Relaxed surfaces of CsN6Zr2Sc2Lu (P-3m1)

Miller indices refer to the conventional cell with roughly a = 3.3 Å, c = 17.4 Å. A slab's termination, or an adsorbate's site, needn't be the most stable one. Unless it was free, the lattice is the bulk crystal's, which may come from another functional.

A (0001) slab (2 Cs, 2 Lu, 12 N, 4 Sc and 4 Zr atoms), relaxed in PBEsol with the first 14 atoms held:
24
Lattice="3.2684 0 0 0 5.661 0 0 0 33.8129" pbc="T T F"
N 0 0 13.011
N 1.634 2.83 13.011
Sc 0 1.887 14.265
Sc 1.634 4.717 14.265
N 1.634 0.943 15.543
N 0 3.774 15.543
Lu 0 0 16.906
Lu 1.634 2.83 16.906
N 0 1.887 18.27
N 1.634 4.717 18.27
Sc 1.634 0.943 19.548
Sc 0 3.774 19.548
N 0 0 20.802
N 1.634 2.83 20.802
Cs 0 0.125 8.471
N 0 1.861 10.647
N 1.634 4.746 10.594
Zr 0 3.761 11.54
Zr 1.634 0.958 11.63
Zr 0 1.872 22.183
Zr 1.634 4.73 22.273
N 1.634 0.969 23.166
N 0 3.746 23.219
Cs 1.634 2.706 25.342

A (01-13) slab (8 Cs, 8 Lu, 48 N, 16 Sc and 16 Zr atoms), relaxed in PBEsol with the first 38 atoms held:
96
Lattice="6.5367 0 0 -1.6342 19.391 0 0 0 26.5586" pbc="T T F"
N 0 13.817 11.574
N 3.268 13.817 11.574
N 1.634 2.593 11.793
N 4.903 2.593 11.793
Zr 1.634 15.511 11.798
Zr 4.903 15.511 11.798
Cs 0 0 12.007
Cs 3.268 0 12.007
Zr 0 3.88 12.216
Zr 3.268 3.88 12.216
N 0 16.798 12.221
N 3.268 16.798 12.221
N 1.634 5.574 12.44
N 4.903 5.574 12.44
Sc 0 7.114 12.74
Sc 3.268 7.114 12.74
N 1.634 8.677 13.028
N 4.903 8.677 13.028
Lu 0 10.315 13.279
Lu 3.268 10.315 13.279
N 1.634 11.954 13.531
N 4.903 11.954 13.531
Sc 0 13.517 13.819
Sc 3.268 13.517 13.819
N 1.634 15.056 14.118
N 4.903 15.056 14.118
N 0 3.833 14.338
N 3.268 3.833 14.338
Zr 0 16.751 14.342
Zr 3.268 16.751 14.342
Cs 1.634 1.239 14.552
Cs 4.903 1.239 14.552
Zr 1.634 5.119 14.761
Zr 4.903 5.119 14.761
N 1.634 18.037 14.765
N 4.903 18.037 14.765
N 0 6.814 14.985
N 3.268 6.814 14.985
Cs 1.638 0.098 7.396
Lu 0.001 8.277 8.171
N 1.495 9.668 8.55
N 5.043 9.668 8.55
Sc 3.269 10.961 8.836
Sc 0 11.162 8.93
Cs 3.271 17.949 8.984
N 0.023 1.576 9.143
N 3.243 1.578 9.147
N 1.646 12.605 9.167
N 4.891 12.605 9.167
Zr 3.268 14.115 9.468
Zr 0 14.206 9.477
Zr 1.63 2.722 9.731
Zr 4.904 2.661 9.69
N 1.655 15.46 9.677
N 4.882 15.46 9.677
N 0.002 4.478 10.032
N 3.267 4.474 10.02
Sc 4.866 5.839 10.328
Sc 1.673 5.852 10.332
N 0.001 7.502 10.252
N 3.268 7.415 10.649
Lu 1.677 9.015 10.693
Lu 4.86 9.011 10.693
N 3.269 10.691 10.965
N 0 10.757 11.07
Sc 1.629 12.212 11.339
Sc 4.908 12.211 11.339
Sc 1.64 8.419 15.22
Sc 4.897 8.419 15.22
N 3.268 9.874 15.488
N 0 9.939 15.594
Lu 1.592 11.616 15.865
Lu 4.945 11.619 15.866
N 0.001 13.215 15.91
Sc 1.595 14.778 16.226
Sc 4.939 14.792 16.23
N 3.268 13.128 16.306
N 0.002 16.157 16.539
N 3.266 16.153 16.527
Zr 1.638 17.908 16.828
N 1.614 5.17 16.882
N 4.923 5.17 16.881
Zr 4.901 17.969 16.869
Zr 3.268 6.425 17.082
Zr 0 6.515 17.091
N 1.622 8.025 17.392
N 4.914 8.026 17.392
N 0.025 19.052 17.412
N 3.245 19.054 17.416
Cs -0.003 2.682 17.575
Sc 3.268 9.469 17.629
Sc 0 9.669 17.723
N 1.774 10.962 18.008
N 4.762 10.963 18.008
Lu 3.268 12.354 18.387
Cs 3.264 1.142 19.163
